Relaxed structures from a DFT study of Zn substituting for Al at the Σ5 (210)[001] symmetric tilt grain boundary in L12 Al3Sc

They can include metastable forms and reference structures, such as a clean host or a free molecule. Learned potentials proposed many of the starting structures, and made any amorphous part.

A periodic cell (Al125Sc42Zn), relaxed in r2SCAN with the first 24 atoms held:
168
Lattice="12.2598 0 0 0 9.1379 0 0 0 26.415" pbc="T T T"
Al 2.043 1.541 0.216
Al 6.13 1.541 0.216
Al 10.217 1.541 0.216
Sc 0 8.482 0.871
Sc 4.087 8.482 0.871
Sc 8.173 8.482 0.871
Al 2.043 4.019 1.262
Al 6.13 4.019 1.262
Al 10.217 4.019 1.262
Al 0 2.273 1.929
Al 4.087 2.273 1.929
Al 8.173 2.273 1.929
Al 0 6.841 24.487
Al 4.087 6.841 24.487
Al 8.173 6.841 24.487
Al 2.043 8.588 25.153
Al 6.13 8.588 25.153
Al 10.217 8.588 25.153
Sc 0 3.913 25.544
Sc 4.087 3.913 25.544
Sc 8.173 3.913 25.544
Al 2.043 6.11 26.199
Al 6.13 6.11 26.199
Al 10.217 6.11 26.199
Al 2.045 6.925 2.256
Al 6.132 6.925 2.255
Al 10.219 6.925 2.255
Al 2.044 0.463 2.862
Al 6.13 0.463 2.861
Al 10.217 0.463 2.861
Sc 0 5.028 2.974
Sc 4.087 5.028 2.974
Sc 8.174 5.03 2.972
Al 0 7.797 3.831
Al 4.086 7.797 3.831
Al 8.173 7.797 3.829
Al 2.042 3.202 3.884
Al 6.129 3.202 3.884
Al 10.215 3.203 3.884
Sc -0.001 1.39 4.746
Sc 4.086 1.39 4.746
Sc 8.172 1.389 4.746
Al 2.043 5.927 4.816
Al 6.129 5.929 4.814
Al 10.217 5.929 4.814
Al -0.001 4.114 5.709
Al 4.085 4.114 5.709
Al 8.172 4.114 5.707
Al 2.042 8.691 5.651
Al 6.128 8.691 5.653
Al 10.216 8.69 5.652
Al 2.043 2.291 6.608
Al 6.13 2.289 6.603
Al 10.216 2.289 6.603
Sc 0.001 6.858 6.609
Sc 4.085 6.858 6.609
Sc 8.173 6.857 6.604
Al 0.003 0.467 7.504
Al 4.084 0.467 7.504
Al 8.174 0.463 7.501
Al 2.043 5.021 7.567
Al 6.13 5.026 7.558
Al 10.217 5.026 7.558
Al 2.042 7.796 8.399
Al 6.127 7.787 8.398
Al 10.218 7.788 8.397
Sc 4.093 3.188 8.454
Sc 8.173 3.189 8.463
Sc 12.253 3.188 8.455
Al 2.044 1.4 9.334
Al 6.127 1.376 9.32
Al 10.22 1.376 9.32
Al 0 5.909 9.386
Al 4.085 5.909 9.386
Al 8.172 5.921 9.379
Sc 0.005 8.686 10.239
Sc 4.079 8.686 10.239
Sc 8.172 8.691 10.237
Zn 2.042 4.126 10.332
Al 6.123 4.114 10.345
Al 10.22 4.114 10.345
Al 2.041 6.755 10.944
Al 10.214 6.791 10.95
Al 6.127 6.791 10.95
Al 0.008 2.32 11.268
Al 4.074 2.32 11.268
Al 8.171 2.308 11.282
Al 2.043 0.57 11.944
Al 6.124 0.572 11.938
Al 10.221 0.572 11.938
Sc 4.097 5.244 12.348
Sc 8.173 5.229 12.333
Sc 12.248 5.245 12.348
Al 6.12 3.041 12.991
Al 10.219 3.041 12.991
Al 2.039 3.057 12.97
Al 2.044 7.609 13.405
Al 6.13 7.614 13.416
Al 10.216 7.613 13.416
Sc -0.001 0.682 14.068
Sc 4.086 0.682 14.068
Sc 8.173 0.679 14.07
Al 2.043 5.136 14.464
Al 6.133 5.138 14.469
Al 10.213 5.137 14.469
Al -0.001 6.878 15.127
Al 4.086 6.879 15.127
Al 8.172 6.88 15.13
Al 2.044 2.232 15.449
Al 6.131 2.228 15.46
Al 10.216 2.228 15.46
Al 2.046 8.693 16.059
Al 6.132 8.691 16.063
Al 10.219 8.691 16.063
Sc 0 4.127 16.179
Sc 4.087 4.127 16.179
Sc 8.173 4.126 16.182
Al 0.003 1.357 17.029
Al 4.084 1.357 17.029
Al 8.173 1.356 17.032
Al 2.044 5.949 17.087
Al 6.132 5.95 17.089
Al 10.217 5.95 17.089
Sc 0.001 7.762 17.946
Sc 4.086 7.762 17.947
Al 2.043 3.22 18.014
Al 6.13 3.222 18.018
Al 10.217 3.222 18.018
Sc 8.174 7.763 17.95
Al 2.043 0.461 18.853
Al 6.129 0.462 18.852
Al 10.217 0.462 18.852
Al 0 5.035 18.912
Al 4.085 5.035 18.912
Al 8.172 5.035 18.913
Sc 0 2.291 19.808
Sc 4.086 2.291 19.808
Sc 8.173 2.291 19.808
Al 2.043 6.861 19.808
Al 6.129 6.862 19.809
Al 10.217 6.862 19.809
Al 0.001 8.687 20.705
Al 4.086 8.687 20.705
Al 8.173 8.687 20.706
Al 2.043 4.122 20.765
Al 6.129 4.122 20.765
Al 10.216 4.121 20.765
Al 2.043 1.362 21.601
Al 6.129 1.362 21.601
Al 10.216 1.362 21.601
Sc -0.001 5.959 21.669
Sc 4.086 5.959 21.669
Sc 8.172 5.959 21.669
Al 2.041 7.772 22.531
Al 6.128 7.773 22.531
Al 10.215 7.772 22.531
Al -0.001 3.227 22.585
Al 4.086 3.228 22.585
Al 8.172 3.228 22.586
Sc 0 0.458 23.439
Sc 4.086 0.458 23.439
Sc 8.173 0.459 23.44
Al 2.041 5.03 23.552
Al 6.127 5.03 23.552
Al 10.214 5.03 23.552
Al 2.042 2.357 24.161
Al 6.129 2.357 24.16
Al 10.216 2.357 24.16

A periodic cell (Al125Sc42Zn), relaxed in r2SCAN with the first 24 atoms held:
168
Lattice="12.2598 0 0 0 9.1379 0 0 0 26.415" pbc="T T T"
Al 2.043 1.541 0.216
Al 6.13 1.541 0.216
Al 10.217 1.541 0.216
Sc 0 8.482 0.871
Sc 4.087 8.482 0.871
Sc 8.173 8.482 0.871
Al 2.043 4.019 1.262
Al 6.13 4.019 1.262
Al 10.217 4.019 1.262
Al 0 2.273 1.929
Al 4.087 2.273 1.929
Al 8.173 2.273 1.929
Al 0 6.841 24.487
Al 4.087 6.841 24.487
Al 8.173 6.841 24.487
Al 2.043 8.588 25.153
Al 6.13 8.588 25.153
Al 10.217 8.588 25.153
Sc 0 3.913 25.544
Sc 4.087 3.913 25.544
Sc 8.173 3.913 25.544
Al 2.043 6.11 26.199
Al 6.13 6.11 26.199
Al 10.217 6.11 26.199
Al 2.046 6.925 2.255
Al 6.132 6.925 2.256
Al 10.217 6.925 2.255
Al 2.044 0.464 2.861
Al 6.13 0.463 2.863
Al 10.217 0.464 2.862
Sc 0 5.029 2.974
Sc 4.087 5.029 2.975
Sc 8.173 5.029 2.975
Al 0 7.797 3.828
Al 4.086 7.797 3.83
Al 8.173 7.797 3.83
Al 2.041 3.202 3.884
Al 6.128 3.204 3.887
Al 10.215 3.202 3.884
Sc -0.001 1.39 4.747
Sc 4.085 1.39 4.747
Sc 8.172 1.39 4.747
Al 2.041 5.929 4.815
Al 6.13 5.928 4.816
Al 10.218 5.928 4.816
Al 2.042 8.69 5.65
Al 4.081 4.115 5.711
Al 8.176 4.115 5.711
Al 12.258 4.117 5.714
Al 6.129 8.691 5.654
Al 10.216 8.691 5.65
Al 2.041 2.292 6.606
Al 6.129 2.29 6.606
Al 10.217 2.292 6.606
Sc 0 6.864 6.595
Sc 4.084 6.857 6.606
Sc 8.174 6.857 6.606
Al 0 0.461 7.503
Al 4.084 0.463 7.504
Al 8.175 0.463 7.504
Al 2.026 5.035 7.575
Al 6.129 5.025 7.558
Al 10.233 5.035 7.575
Al 2.033 7.787 8.395
Al 6.129 7.787 8.399
Al 10.224 7.788 8.395
Sc 0 3.178 8.461
Sc 4.082 3.19 8.463
Sc 8.176 3.191 8.463
Al 2.042 1.376 9.322
Al 6.13 1.373 9.321
Al 10.218 1.376 9.322
Al 4.089 5.92 9.379
Al 8.168 5.92 9.379
Zn 12.258 5.922 9.385
Sc 4.078 8.682 10.241
Sc 8.179 8.682 10.241
Sc 12.258 8.699 10.242
Al 2.028 4.112 10.344
Al 6.128 4.115 10.342
Al 10.228 4.113 10.343
Al 2.008 6.772 10.928
Al 10.246 6.772 10.928
Al 6.127 6.789 10.951
Al 4.082 2.309 11.277
Al 8.173 2.309 11.278
Al 12.258 2.313 11.279
Al 2.041 0.576 11.941
Al 6.129 0.569 11.937
Al 10.217 0.576 11.941
Sc 4.079 5.234 12.327
Sc 8.178 5.235 12.327
Sc 12.258 5.227 12.348
Al 2.039 3.044 12.995
Al 6.126 3.043 12.991
Al 10.211 3.044 12.995
Al 2.043 7.61 13.398
Al 6.13 7.616 13.416
Al 10.217 7.61 13.397
Sc 0 0.685 14.068
Sc 4.086 0.681 14.069
Sc 8.172 0.681 14.069
Al 2.044 5.142 14.466
Al 6.13 5.143 14.462
Al 10.216 5.142 14.466
Al -0.001 6.882 15.123
Al 4.085 6.882 15.125
Al 8.173 6.881 15.125
Al 2.044 2.226 15.462
Al 6.13 2.227 15.46
Al 10.216 2.226 15.462
Al 2.045 8.69 16.058
Al 6.132 8.692 16.062
Al 10.219 8.69 16.057
Sc 0 4.126 16.176
Sc 4.086 4.127 16.175
Sc 8.173 4.126 16.175
Al 0 1.356 17.031
Al 4.087 1.356 17.031
Al 8.173 1.356 17.031
Al 2.045 5.95 17.086
Al 10.217 5.95 17.086
Al 6.131 5.951 17.084
Sc 0 7.762 17.945
Sc 4.086 7.763 17.947
Sc 8.174 7.763 17.947
Al 2.043 3.223 18.016
Al 6.13 3.223 18.015
Al 10.216 3.223 18.016
Al 2.043 0.462 18.851
Al 6.13 0.462 18.852
Al 10.217 0.462 18.851
Al -0.001 5.036 18.91
Al 4.086 5.036 18.91
Al 8.172 5.036 18.91
Sc 0 2.292 19.808
Sc 4.086 2.292 19.808
Sc 8.173 2.292 19.808
Al 2.043 6.862 19.807
Al 6.13 6.862 19.807
Al 10.216 6.862 19.807
Al 0 8.687 20.704
Al 4.086 8.687 20.704
Al 8.174 8.687 20.705
Al 2.042 4.122 20.764
Al 6.129 4.122 20.764
Al 10.216 4.122 20.764
Al 2.042 1.363 21.6
Al 6.129 1.363 21.6
Al 10.216 1.363 21.6
Sc -0.001 5.96 21.668
Sc 4.086 5.96 21.668
Sc 8.172 5.96 21.667
Al 2.041 7.773 22.53
Al 6.128 7.773 22.53
Al 10.215 7.773 22.53
Al -0.001 3.228 22.585
Al 4.086 3.228 22.585
Al 8.173 3.228 22.585
Sc 0 0.459 23.439
Sc 4.086 0.459 23.439
Sc 8.173 0.459 23.439
Al 2.04 5.03 23.552
Al 6.127 5.031 23.552
Al 10.214 5.03 23.552
Al 2.042 2.357 24.16
Al 6.129 2.357 24.16
Al 10.216 2.357 24.16

A slab (Al125Sc42Zn), relaxed in r2SCAN with the first 24 atoms held:
168
Lattice="12.2598 0 0 0 9.1379 0 0 0 38.92" pbc="T T F"
Al 0.001 6.84 17.536
Al 4.088 6.84 17.536
Al 8.174 6.84 17.536
Al 2.044 8.568 18.208
Al 6.131 8.568 18.208
Al 10.217 8.568 18.208
Sc 0.001 3.914 18.576
Sc 4.088 3.914 18.576
Sc 8.174 3.914 18.576
Al 2.044 6.105 19.265
Al 6.131 6.105 19.265
Al 10.217 6.105 19.265
Al 2.044 1.536 19.653
Al 6.131 1.536 19.653
Al 10.217 1.536 19.653
Sc 0.001 8.483 20.342
Sc 4.088 8.483 20.342
Sc 8.174 8.483 20.342
Al 2.044 3.999 20.71
Al 6.131 3.999 20.71
Al 10.217 3.999 20.71
Al 0.001 2.271 21.382
Al 4.088 2.271 21.382
Al 8.174 2.271 21.382
Al 2.037 7.721 6.492
Al 6.124 7.721 6.492
Al 10.211 7.721 6.492
Sc 4.082 0.465 7.273
Sc 8.169 0.465 7.273
Sc 12.255 0.465 7.273
Al 2.037 5.134 7.479
Al 6.124 5.134 7.479
Al 10.21 5.134 7.479
Al 4.082 6.812 8.111
Al 8.168 6.812 8.111
Al 12.255 6.812 8.111
Al 2.041 2.311 8.267
Al 6.127 2.311 8.267
Al 10.214 2.311 8.267
Al 2.039 8.659 9.119
Al 6.126 8.659 9.119
Al 10.213 8.659 9.119
Sc 4.082 4.131 9.238
Sc 8.169 4.131 9.238
Sc 12.256 4.131 9.238
Al 4.083 1.38 10.037
Al 8.17 1.38 10.037
Al 12.256 1.38 10.037
Al 2.039 5.967 10.127
Al 6.126 5.967 10.127
Al 10.212 5.967 10.127
Al 2.04 3.2 11.014
Al 6.127 3.2 11.014
Al 10.213 3.2 11.014
Sc 4.083 7.79 11.018
Sc 8.169 7.79 11.018
Sc 12.256 7.79 11.018
Al 2.04 0.478 11.906
Al 6.127 0.478 11.906
Al 10.214 0.478 11.906
Al 4.083 5.047 11.952
Al 8.169 5.048 11.952
Al 12.256 5.047 11.952
Sc 4.084 2.3 12.838
Sc 8.17 2.3 12.838
Sc 12.257 2.3 12.838
Al 2.041 6.867 12.859
Al 6.127 6.867 12.859
Al 10.214 6.867 12.859
Al 2.041 4.13 13.799
Al 6.128 4.13 13.799
Al 10.214 4.13 13.799
Al 4.084 8.697 13.765
Al 8.17 8.697 13.765
Al 12.257 8.697 13.765
Al 2.04 1.371 14.644
Al 6.127 1.371 14.645
Al 10.213 1.371 14.645
Sc 4.084 5.966 14.72
Sc 8.171 5.966 14.72
Sc 12.257 5.966 14.721
Al -0.001 3.233 15.619
Al 4.085 3.233 15.619
Al 8.172 3.233 15.619
Al 2.041 7.782 15.586
Al 6.127 7.782 15.586
Al 10.214 7.782 15.586
Sc 0 0.468 16.506
Sc 4.086 0.468 16.506
Sc 8.173 0.468 16.507
Al 2.042 5.038 16.596
Al 6.129 5.037 16.596
Al 10.215 5.037 16.596
Al 2.043 2.37 17.192
Al 6.13 2.37 17.192
Al 10.217 2.37 17.192
Al 2.044 6.939 21.725
Al 6.13 6.939 21.726
Al 10.217 6.939 21.726
Al 2.043 0.469 22.322
Al 6.13 0.469 22.322
Al 10.215 0.469 22.322
Sc 0 5.037 22.412
Sc 4.087 5.036 22.412
Sc 8.174 5.038 22.41
Al 2.041 3.213 23.331
Al 6.129 3.214 23.333
Al 10.214 3.214 23.332
Al 0 7.802 23.298
Al 4.086 7.802 23.299
Al 8.173 7.803 23.299
Sc 4.086 1.397 24.195
Sc 8.171 1.397 24.199
Sc 12.257 1.397 24.195
Al 2.041 5.942 24.273
Al 6.128 5.941 24.274
Al 10.213 5.941 24.273
Al 2.042 8.703 25.121
Al 6.129 8.7 25.119
Al 10.215 8.7 25.118
Al 0 4.127 25.155
Al 4.083 4.127 25.156
Al 8.172 4.13 25.152
Al 2.042 2.298 26.057
Al 6.127 2.3 26.061
Al 10.216 2.301 26.061
Sc 4.085 6.872 26.079
Sc 8.172 6.871 26.081
Sc 12.258 6.872 26.079
Al 4.089 0.479 26.962
Al 8.171 0.482 26.967
Al 12.252 0.479 26.962
Al 6.126 5.048 27.013
Al 10.216 5.049 27.014
Al 2.042 5.051 27.014
Sc 4.084 3.219 27.909
Sc 8.17 3.227 27.9
Sc 12.257 3.22 27.908
Al 2.042 7.778 27.902
Al 6.128 7.772 27.904
Al 10.215 7.773 27.903
Al 2.041 1.394 28.747
Al 6.13 1.403 28.794
Al 10.211 1.403 28.794
Al 4.084 5.956 28.88
Al 8.171 5.955 28.881
Al 12.258 5.956 28.88
Sc -0.001 8.708 29.681
Sc 4.082 8.708 29.681
Sc 8.171 8.707 29.681
Al 2.042 4.125 29.787
Al 6.128 4.092 29.806
Al 10.214 4.092 29.806
Al 2.042 6.895 30.63
Al 6.125 6.893 30.649
Al 10.222 6.893 30.649
Al 4.09 2.247 30.836
Al 12.253 2.247 30.834
Al 8.172 2.254 30.807
Zn 2.04 0.624 31.326
Al 6.126 0.576 31.443
Al 10.213 0.577 31.444
Sc 4.086 5.047 31.642
Sc 12.258 5.047 31.642
Sc 8.171 5.051 31.643
Al 2.041 3.189 32.391
Al 6.143 3.167 32.427
Al 10.2 3.165 32.429

A slab (Al125Sc42Zn), relaxed in r2SCAN with the first 24 atoms held:
168
Lattice="12.2598 0 0 0 9.1379 0 0 0 38.92" pbc="T T F"
Al 0.001 6.84 17.536
Al 4.088 6.84 17.536
Al 8.174 6.84 17.536
Al 2.044 8.568 18.208
Al 6.131 8.568 18.208
Al 10.217 8.568 18.208
Sc 0.001 3.914 18.576
Sc 4.088 3.914 18.576
Sc 8.174 3.914 18.576
Al 2.044 6.105 19.265
Al 6.131 6.105 19.265
Al 10.217 6.105 19.265
Al 2.044 1.536 19.653
Al 6.131 1.536 19.653
Al 10.217 1.536 19.653
Sc 0.001 8.483 20.342
Sc 4.088 8.483 20.342
Sc 8.174 8.483 20.342
Al 2.044 3.999 20.71
Al 6.131 3.999 20.71
Al 10.217 3.999 20.71
Al 0.001 2.271 21.382
Al 4.088 2.271 21.382
Al 8.174 2.271 21.382
Al 2.038 7.721 6.491
Al 6.124 7.721 6.491
Al 10.211 7.721 6.491
Sc 4.082 0.465 7.272
Sc 8.169 0.465 7.272
Sc 12.255 0.465 7.272
Al 2.037 5.134 7.479
Al 6.124 5.134 7.479
Al 10.21 5.134 7.479
Al 4.082 6.812 8.111
Al 8.169 6.812 8.111
Al 12.255 6.812 8.111
Al 2.041 2.311 8.267
Al 6.127 2.311 8.267
Al 10.214 2.311 8.267
Al 2.039 8.659 9.119
Al 6.126 8.659 9.119
Al 10.213 8.659 9.119
Sc 4.083 4.131 9.238
Sc 8.169 4.131 9.238
Sc 12.256 4.131 9.238
Al 4.083 1.379 10.037
Al 8.17 1.379 10.037
Al 12.256 1.379 10.037
Al 2.039 5.967 10.127
Al 6.126 5.967 10.127
Al 10.212 5.967 10.127
Al 2.04 3.2 11.014
Al 6.127 3.2 11.014
Al 10.213 3.2 11.014
Sc 4.083 7.79 11.018
Sc 8.169 7.79 11.018
Sc 12.256 7.79 11.018
Al 2.041 0.478 11.906
Al 6.127 0.478 11.905
Al 10.214 0.478 11.906
Al 4.083 5.047 11.952
Al 8.17 5.047 11.952
Al 12.256 5.047 11.952
Sc 4.084 2.3 12.838
Sc 8.17 2.3 12.838
Sc 12.257 2.3 12.838
Al 2.041 6.867 12.859
Al 6.127 6.867 12.858
Al 10.214 6.867 12.858
Al 2.041 4.129 13.799
Al 6.128 4.129 13.799
Al 10.214 4.129 13.799
Al 4.084 8.696 13.765
Al 8.17 8.696 13.765
Al 12.257 8.696 13.765
Al 2.04 1.371 14.645
Al 6.127 1.37 14.644
Al 10.213 1.371 14.644
Sc 4.084 5.965 14.721
Sc 8.171 5.965 14.72
Sc 12.258 5.965 14.721
Al -0.001 3.232 15.619
Al 4.086 3.232 15.619
Al 8.172 3.233 15.619
Al 2.041 7.781 15.587
Al 6.127 7.782 15.586
Al 10.214 7.782 15.587
Sc 0 0.467 16.506
Sc 4.086 0.467 16.506
Sc 8.173 0.467 16.506
Al 2.042 5.037 16.597
Al 6.129 5.037 16.596
Al 10.216 5.037 16.596
Al 2.043 2.37 17.192
Al 6.13 2.37 17.192
Al 10.217 2.37 17.192
Al 2.043 6.94 21.725
Al 6.131 6.94 21.726
Al 10.216 6.94 21.726
Al 2.042 0.469 22.322
Al 6.13 0.469 22.323
Al 10.215 0.469 22.323
Sc -0.001 5.037 22.41
Sc 4.087 5.037 22.41
Sc 8.173 5.037 22.41
Al 2.041 3.212 23.332
Al 6.127 3.213 23.332
Al 10.214 3.212 23.332
Al -0.001 7.802 23.299
Al 4.086 7.802 23.299
Al 8.172 7.802 23.3
Sc 4.084 1.396 24.2
Sc 8.171 1.396 24.2
Sc 12.258 1.396 24.2
Al 2.04 5.94 24.27
Al 6.128 5.94 24.274
Al 10.213 5.94 24.274
Al 2.041 8.699 25.121
Al 6.127 8.699 25.121
Al 10.215 8.699 25.121
Al 4.083 4.127 25.152
Al 8.17 4.127 25.154
Al 12.257 4.128 25.152
Al 2.041 2.298 26.061
Al 6.127 2.3 26.061
Al 10.214 2.3 26.061
Sc 4.086 6.869 26.075
Sc 8.171 6.87 26.081
Sc 12.255 6.869 26.075
Al 4.081 0.477 26.97
Al 8.169 0.479 26.969
Al 12.258 0.477 26.97
Al 2.041 5.048 27.009
Al 6.127 5.048 27.015
Al 10.214 5.047 27.016
Sc 0 3.221 27.901
Sc 4.079 3.22 27.901
Sc 8.169 3.221 27.904
Al 2.04 7.784 27.891
Al 6.126 7.768 27.907
Al 10.215 7.769 27.907
Al 2.039 1.393 28.796
Al 6.123 1.399 28.794
Al 10.216 1.4 28.795
Al 4.089 5.95 28.882
Al 8.17 5.949 28.883
Al 12.25 5.95 28.881
Sc 0.004 8.696 29.688
Sc 4.074 8.696 29.686
Sc 8.17 8.705 29.68
Al 2.04 4.116 29.801
Al 6.123 4.093 29.801
Al 10.216 4.093 29.801
Zn 2.041 6.851 30.505
Al 6.126 6.883 30.651
Al 10.216 6.883 30.65
Al 0.005 2.245 30.809
Al 4.074 2.245 30.809
Al 8.169 2.244 30.814
Al 2.037 0.548 31.444
Al 6.118 0.567 31.441
Al 10.216 0.568 31.442
Sc 0.005 5.044 31.64
Sc 4.074 5.044 31.642
Sc 8.169 5.034 31.647
Al 2.039 3.163 32.42
Al 6.116 3.158 32.425
Al 10.222 3.16 32.427

A slab (Al125Sc42Zn), relaxed in r2SCAN with the first 24 atoms held:
168
Lattice="12.2598 0 0 0 9.1379 0 0 0 38.92" pbc="T T F"
Al 0.001 6.84 17.536
Al 4.088 6.84 17.536
Al 8.174 6.84 17.536
Al 2.044 8.568 18.208
Al 6.131 8.568 18.208
Al 10.217 8.568 18.208
Sc 0.001 3.914 18.576
Sc 4.088 3.914 18.576
Sc 8.174 3.914 18.576
Al 2.044 6.105 19.265
Al 6.131 6.105 19.265
Al 10.217 6.105 19.265
Al 2.044 1.536 19.653
Al 6.131 1.536 19.653
Al 10.217 1.536 19.653
Sc 0.001 8.483 20.342
Sc 4.088 8.483 20.342
Sc 8.174 8.483 20.342
Al 2.044 3.999 20.71
Al 6.131 3.999 20.71
Al 10.217 3.999 20.71
Al 0.001 2.271 21.382
Al 4.088 2.271 21.382
Al 8.174 2.271 21.382
Al 2.037 7.72 6.492
Al 6.124 7.72 6.492
Al 10.211 7.72 6.492
Sc 4.082 0.464 7.273
Sc 8.169 0.464 7.273
Sc 12.255 0.464 7.273
Al 2.037 5.133 7.479
Al 6.124 5.133 7.479
Al 10.21 5.133 7.479
Al 4.082 6.811 8.112
Al 8.168 6.811 8.112
Al 12.255 6.811 8.112
Al 2.041 2.31 8.267
Al 6.127 2.31 8.267
Al 10.214 2.31 8.267
Al 2.039 8.659 9.12
Al 6.126 8.658 9.12
Al 10.213 8.658 9.12
Sc 4.082 4.13 9.239
Sc 8.169 4.13 9.239
Sc 12.256 4.13 9.239
Al 4.083 1.379 10.037
Al 8.169 1.379 10.037
Al 12.256 1.379 10.037
Al 2.039 5.966 10.127
Al 6.126 5.966 10.127
Al 10.212 5.966 10.127
Al 2.04 3.199 11.014
Al 6.127 3.199 11.014
Al 10.213 3.199 11.014
Sc 4.083 7.789 11.018
Sc 8.169 7.789 11.018
Sc 12.256 7.789 11.018
Al 2.04 0.477 11.906
Al 6.127 0.477 11.906
Al 10.214 0.477 11.906
Al 4.083 5.047 11.952
Al 8.169 5.047 11.952
Al 12.256 5.047 11.952
Sc 4.084 2.3 12.838
Sc 8.17 2.3 12.838
Sc 12.257 2.3 12.838
Al 2.041 6.867 12.859
Al 6.127 6.867 12.859
Al 10.214 6.867 12.859
Al 2.041 4.129 13.799
Al 6.128 4.129 13.799
Al 10.214 4.129 13.799
Al 4.083 8.696 13.766
Al 8.17 8.696 13.766
Al 12.257 8.696 13.766
Al 2.04 1.371 14.645
Al 6.127 1.37 14.645
Al 10.213 1.371 14.645
Sc 4.084 5.965 14.721
Sc 8.171 5.965 14.721
Sc 12.257 5.965 14.721
Al -0.001 3.232 15.619
Al 4.086 3.232 15.619
Al 8.172 3.233 15.619
Al 2.041 7.781 15.587
Al 6.127 7.782 15.587
Al 10.214 7.782 15.586
Sc -0.001 0.467 16.507
Sc 4.086 0.467 16.507
Sc 8.173 0.468 16.507
Al 2.042 5.037 16.596
Al 6.129 5.037 16.596
Al 10.215 5.037 16.596
Al 2.043 2.37 17.192
Al 6.13 2.37 17.192
Al 10.216 2.37 17.192
Al 2.043 6.939 21.726
Al 6.129 6.94 21.726
Al 10.217 6.94 21.725
Al 2.042 0.469 22.322
Al 6.128 0.469 22.322
Al 10.216 0.469 22.322
Sc 0 5.037 22.412
Sc 4.086 5.037 22.412
Sc 8.173 5.039 22.408
Al 2.041 3.213 23.332
Al 6.127 3.214 23.331
Al 10.214 3.214 23.331
Al -0.001 7.803 23.299
Al 4.085 7.803 23.299
Al 8.172 7.803 23.298
Sc 4.083 1.399 24.198
Sc 8.171 1.398 24.196
Sc 12.259 1.399 24.198
Al 2.04 5.94 24.276
Al 6.127 5.942 24.273
Al 10.214 5.942 24.273
Al 2.041 8.7 25.118
Al 6.127 8.701 25.117
Al 10.215 8.701 25.117
Al 4.083 4.129 25.156
Al 8.17 4.13 25.151
Al 12.258 4.129 25.157
Al 2.041 2.303 26.066
Al 6.128 2.303 26.056
Al 10.213 2.302 26.057
Sc 4.083 6.871 26.077
Sc 8.17 6.872 26.077
Sc 12.258 6.871 26.077
Al 4.083 0.481 26.962
Al 8.169 0.482 26.962
Al 12.256 0.481 26.962
Al 2.041 5.048 27.033
Al 6.127 5.05 27.01
Al 10.215 5.05 27.01
Sc 4.093 3.222 27.899
Sc 8.169 3.226 27.899
Sc 12.246 3.222 27.9
Al 2.041 7.782 27.896
Al 6.126 7.772 27.9
Al 10.215 7.771 27.9
Al 2.04 1.41 28.781
Al 6.127 1.403 28.786
Al 10.211 1.403 28.786
Al 4.082 5.949 28.881
Al 12.258 5.949 28.88
Al 8.169 5.955 28.878
Sc 4.083 8.707 29.67
Sc 8.169 8.707 29.674
Sc 12.257 8.707 29.671
Zn 2.04 4.144 29.765
Al 6.123 4.098 29.796
Al 10.216 4.099 29.796
Al 2.042 6.879 30.639
Al 6.127 6.889 30.644
Al 10.214 6.889 30.644
Al 8.17 2.248 30.804
Al 4.087 2.254 30.803
Al 12.252 2.253 30.804
Al 2.037 0.568 31.413
Al 6.122 0.572 31.431
Al 10.213 0.571 31.43
Sc 4.093 5.05 31.645
Sc 8.169 5.04 31.64
Sc 12.247 5.05 31.644
Al 2.039 3.193 32.352
Al 6.128 3.159 32.423
Al 10.209 3.16 32.423
